Relaxed structures: Fm-3m ThO2(111) on F-43m GaP(111)B

4 cells of ThO2(111) on 4 of GaP(111)B, with [1-10] along [10-1]; the film is strained by −2.8% and −2.8% in the plane and +3.2% along its normal. The learned potential PET-MAD placed the film on the substrate, for up to three pairs of terminations. DFT then relaxed up to 6 Å on each side of the interface, with the rest of the substrate held and the rest of the film rigid, and the same atoms of each slab alone.

The interface (32 Ga, 48 O, 32 P and 24 Th atoms), relaxed in r2SCAN+rVV10:
136
Lattice="7.6854 0 0 -3.8427 6.6558 0 0 0 57.6" pbc="T T F"
Ga 1.921 1.27 7.209
Ga 0.139 4.359 7.206
Ga 3.709 4.362 7.207
P -0.211 2.099 7.309
P 4.053 2.099 7.308
P 1.922 5.79 7.311
P -1.918 5.549 7.377
Ga -0.006 2.216 9.7
Ga 3.852 2.216 9.701
Ga 1.924 5.557 9.702
Ga -1.919 5.549 9.789
P 3.851 0.005 10.527
P 7.681 0.006 10.526
P 1.923 3.329 10.515
P 5.765 3.322 10.526
Ga 0 0 12.87
Ga 3.843 0 12.87
Ga -1.921 3.328 12.87
Ga 1.921 3.328 12.87
P 1.921 1.109 13.654
P 5.764 1.109 13.654
P 0 4.437 13.654
P 3.843 4.437 13.654
Ga 1.921 1.109 16.008
Ga 5.764 1.109 16.008
Ga 0 4.437 16.008
Ga 3.843 4.437 16.008
P 0 2.219 16.792
P 3.843 2.219 16.792
P -1.921 5.546 16.792
P 1.921 5.546 16.792
Ga 0 2.219 19.145
Ga 3.843 2.219 19.145
Ga -1.921 5.546 19.145
Ga 1.921 5.546 19.145
P 0 0 19.93
P 3.843 0 19.93
P -1.921 3.328 19.93
P 1.921 3.328 19.93
Ga 0 0 22.283
Ga 3.843 0 22.283
Ga -1.921 3.328 22.283
Ga 1.921 3.328 22.283
P 1.921 1.109 23.067
P 5.764 1.109 23.067
P 0 4.437 23.067
P 3.843 4.437 23.067
Ga 1.92 1.109 25.427
Ga 5.763 1.086 25.423
Ga 0.02 4.449 25.422
Ga 3.822 4.449 25.422
P -0.015 2.227 26.148
P 3.856 2.227 26.147
P -1.922 5.53 26.148
P 1.921 5.546 26.355
Ga -0.119 2.285 28.472
Ga 3.958 2.285 28.472
Ga -1.923 5.411 28.472
Ga 1.919 5.546 28.818
P 0.088 0.051 29.359
P 3.75 0.052 29.36
P 1.92 3.223 29.359
P 5.762 3.327 29.544
Ga 1.919 1.109 30.395
O 1.917 1.107 32.223
O 5.76 1.075 32.32
O 0.022 4.45 32.321
O 3.812 4.449 32.32
Th 5.76 3.325 32.979
Th 1.918 3.377 33.096
Th 0.041 6.627 33.096
Th 3.793 6.627 33.096
O 0.022 2.2 33.907
O 3.813 2.2 33.908
O -1.926 5.574 33.907
O 1.917 5.543 33.97
O 1.917 3.337 35.513
O 5.76 3.325 35.469
O 0.006 6.646 35.513
O 3.828 6.646 35.513
Th -0.008 2.217 36.346
Th 3.842 2.218 36.346
Th -1.926 5.539 36.346
Th 1.917 5.543 36.395
O 1.917 1.106 37.194
O 5.759 1.114 37.211
O -0.012 4.43 37.211
O 3.845 4.43 37.211
O -0.005 2.215 38.829
O 3.838 2.215 38.829
O -1.926 5.543 38.829
O 1.917 5.543 38.829
Th 1.917 1.106 39.682
Th 5.759 1.106 39.682
Th -0.005 4.434 39.682
Th 3.838 4.434 39.682
O 1.916 3.325 40.534
O 5.759 3.325 40.534
O -0.005 6.653 40.534
O 3.838 6.653 40.534
O 1.917 1.106 42.161
O 5.759 1.106 42.161
O -0.005 4.434 42.161
O 3.838 4.434 42.161
Th 1.917 3.324 43.014
Th 5.759 3.324 43.014
Th -0.005 6.652 43.014
Th 3.838 6.652 43.014
O -0.005 2.215 43.866
O 3.838 2.215 43.866
O -1.926 5.543 43.866
O 1.916 5.543 43.866
O 1.917 3.324 45.492
O 5.759 3.324 45.492
O -0.005 6.652 45.492
O 3.838 6.652 45.492
Th -0.006 2.215 46.357
Th 3.836 2.215 46.357
Th -1.928 5.543 46.357
Th 1.915 5.543 46.357
O 1.917 1.106 47.216
O 5.76 1.106 47.216
O -0.004 4.434 47.216
O 3.838 4.434 47.216
O -0.004 2.217 48.74
O 3.838 2.217 48.74
O -1.926 5.545 48.74
O 1.917 5.545 48.74
Th 1.917 1.106 49.62
Th 5.759 1.106 49.62
Th -0.005 4.434 49.62
Th 3.838 4.434 49.62
O 1.914 3.325 50.425
O 5.757 3.325 50.425
O -0.007 6.653 50.425
O 3.835 6.653 50.425

The strained slab of Fm-3m ThO2(111) alone (48 O and 24 Th atoms), relaxed in r2SCAN+rVV10:
72
Lattice="7.6854 0 0 -3.8427 6.6558 0 0 0 32" pbc="T T F"
O 1.914 1.101 6.9
O 5.756 1.101 6.9
O -0.008 4.429 6.9
O 3.835 4.429 6.9
Th 1.914 3.32 7.724
Th 5.756 3.32 7.724
Th -0.008 6.648 7.724
Th 3.835 6.648 7.724
O -0.008 2.211 8.582
O 3.835 2.211 8.582
O -1.929 5.539 8.582
O 1.914 5.539 8.582
O 1.913 3.32 10.155
O 5.756 3.32 10.155
O -0.008 6.648 10.155
O 3.834 6.648 10.155
Th -0.008 2.211 11.015
Th 3.834 2.211 11.015
Th -1.93 5.538 11.015
Th 1.913 5.538 11.015
O 1.913 1.101 11.862
O 5.756 1.101 11.862
O -0.008 4.429 11.862
O 3.834 4.429 11.862
O -0.009 2.21 13.485
O 3.833 2.21 13.485
O -1.931 5.538 13.485
O 1.912 5.538 13.485
Th 1.912 1.101 14.338
Th 5.755 1.101 14.338
Th -0.009 4.429 14.338
Th 3.833 4.429 14.338
O 1.912 3.32 15.19
O 5.755 3.32 15.19
O -0.009 6.648 15.19
O 3.833 6.648 15.19
O 1.912 1.101 16.817
O 5.755 1.101 16.817
O -0.009 4.429 16.817
O 3.833 4.429 16.817
Th 1.912 3.32 17.67
Th 5.755 3.32 17.67
Th -0.009 6.647 17.67
Th 3.833 6.647 17.67
O -0.01 2.211 18.522
O 3.833 2.211 18.522
O -1.931 5.539 18.522
O 1.912 5.539 18.522
O 1.912 3.32 20.148
O 5.755 3.32 20.148
O -0.009 6.647 20.148
O 3.833 6.647 20.148
Th -0.011 2.21 21.013
Th 3.832 2.21 21.013
Th -1.932 5.538 21.013
Th 1.911 5.538 21.013
O 1.913 1.101 21.872
O 5.755 1.101 21.872
O -0.009 4.429 21.872
O 3.834 4.429 21.872
O -0.009 2.213 23.396
O 3.834 2.213 23.396
O -1.93 5.541 23.396
O 1.913 5.541 23.396
Th 1.912 1.102 24.276
Th 5.755 1.102 24.276
Th -0.009 4.43 24.276
Th 3.833 4.43 24.276
O 1.909 3.32 25.081
O 5.752 3.32 25.081
O -0.012 6.648 25.081
O 3.831 6.648 25.081

The interface (32 Ga, 48 O, 32 P and 24 Th atoms), relaxed in r2SCAN+rVV10:
136
Lattice="7.6854 0 0 -3.8427 6.6558 0 0 0 60.48" pbc="T T F"
P 3.844 4.443 7.611
Ga 3.846 2.469 9.127
Ga -2.137 5.426 9.133
Ga 2.137 5.429 9.131
P 3.84 0.002 9.597
Ga 0.003 2.227 9.926
P 1.94 3.34 10.22
P 5.75 3.339 10.224
P 3.843 6.647 10.22
Ga 3.841 0.005 12.145
Ga -0.001 0.017 12.557
Ga -1.903 3.321 12.558
Ga 1.908 3.322 12.558
P 1.972 1.081 13.216
P 5.71 1.078 13.216
P 0.001 4.501 13.216
P 3.844 4.438 13.261
Ga 1.921 1.109 15.582
Ga 5.764 1.109 15.582
Ga 0 4.437 15.582
Ga 3.843 4.437 15.582
P 0 2.219 16.366
P 3.843 2.219 16.366
P -1.921 5.546 16.366
P 1.921 5.546 16.366
Ga 0 2.219 18.719
Ga 3.843 2.219 18.719
Ga -1.921 5.546 18.719
Ga 1.921 5.546 18.719
P 0 0 19.503
P 3.843 0 19.503
P -1.921 3.328 19.503
P 1.921 3.328 19.503
Ga 0 0 21.857
Ga 3.843 0 21.857
Ga -1.921 3.328 21.857
Ga 1.921 3.328 21.857
P 1.921 1.109 22.641
P 5.764 1.109 22.641
P 0 4.437 22.641
P 3.843 4.437 22.641
Ga 1.921 1.109 24.994
Ga 5.764 1.109 24.994
Ga 0 4.437 24.994
Ga 3.843 4.437 24.994
P 0 2.219 25.779
P 3.843 2.219 25.779
P -1.921 5.546 25.779
P 1.921 5.546 25.779
Ga -0.001 2.202 28.129
Ga -1.937 5.554 28.129
Ga 1.935 5.554 28.129
Ga 3.842 2.219 28.152
P 0 0 28.88
P -1.889 3.346 28.93
P 1.888 3.345 28.929
P -0.001 6.619 28.928
Ga 3.842 0.457 31.229
Ga 2.316 3.099 31.23
Ga 5.367 3.099 31.23
Ga 3.841 6.655 31.215
P 1.858 1.073 32.191
P 5.825 1.073 32.191
P 3.841 4.508 32.192
O -0.005 2.244 34.681
O 3.838 2.217 34.693
O -1.903 5.531 34.681
O 1.892 5.531 34.681
Th 1.919 1.109 35.502
Th 5.756 1.109 35.502
Th 3.837 4.432 35.502
Th -0.005 4.435 35.552
O 3.837 6.654 36.348
O 3.837 0.006 36.377
O 1.923 3.322 36.377
O 5.752 3.322 36.377
O 1.912 1.105 37.954
O 5.762 1.105 37.954
O -0.006 4.435 37.956
O 3.837 4.439 37.954
Th 3.837 0.002 38.813
Th 1.919 3.324 38.813
Th 5.756 3.324 38.813
Th 3.837 6.654 38.806
O -0.006 2.218 39.659
O 3.837 2.217 39.66
O -1.926 5.544 39.659
O 1.915 5.544 39.659
O 1.916 3.326 41.28
O 5.758 3.326 41.28
O -0.006 6.654 41.28
O 3.837 6.654 41.28
Th -0.006 2.216 42.133
Th 3.837 2.216 42.133
Th -1.927 5.544 42.133
Th 1.916 5.544 42.133
O 1.915 1.108 42.985
O 5.758 1.108 42.985
O -0.006 4.436 42.985
O 3.837 4.436 42.985
O -0.006 2.217 44.612
O 3.837 2.217 44.612
O -1.927 5.545 44.612
O 1.916 5.545 44.612
Th 1.916 1.107 45.465
Th 5.758 1.107 45.465
Th -0.006 4.435 45.465
Th 3.837 4.435 45.465
O 1.915 3.326 46.317
O 5.758 3.326 46.317
O -0.006 6.654 46.317
O 3.837 6.654 46.317
O 1.916 1.107 47.943
O 5.758 1.107 47.943
O -0.006 4.435 47.943
O 3.837 4.435 47.943
Th 1.914 3.325 48.808
Th 5.757 3.325 48.808
Th -0.007 6.653 48.808
Th 3.835 6.653 48.808
O -0.005 2.217 49.667
O 3.837 2.217 49.667
O -1.927 5.545 49.667
O 1.916 5.545 49.667
O 3.838 0 51.191
O 7.68 0 51.191
O 1.916 3.328 51.191
O 5.759 3.328 51.191
Th -0.006 2.217 52.071
Th 3.837 2.217 52.071
Th -1.927 5.545 52.071
Th 1.916 5.545 52.071
O 1.913 1.108 52.876
O 5.756 1.108 52.876
O -0.008 4.436 52.876
O 3.834 4.436 52.876
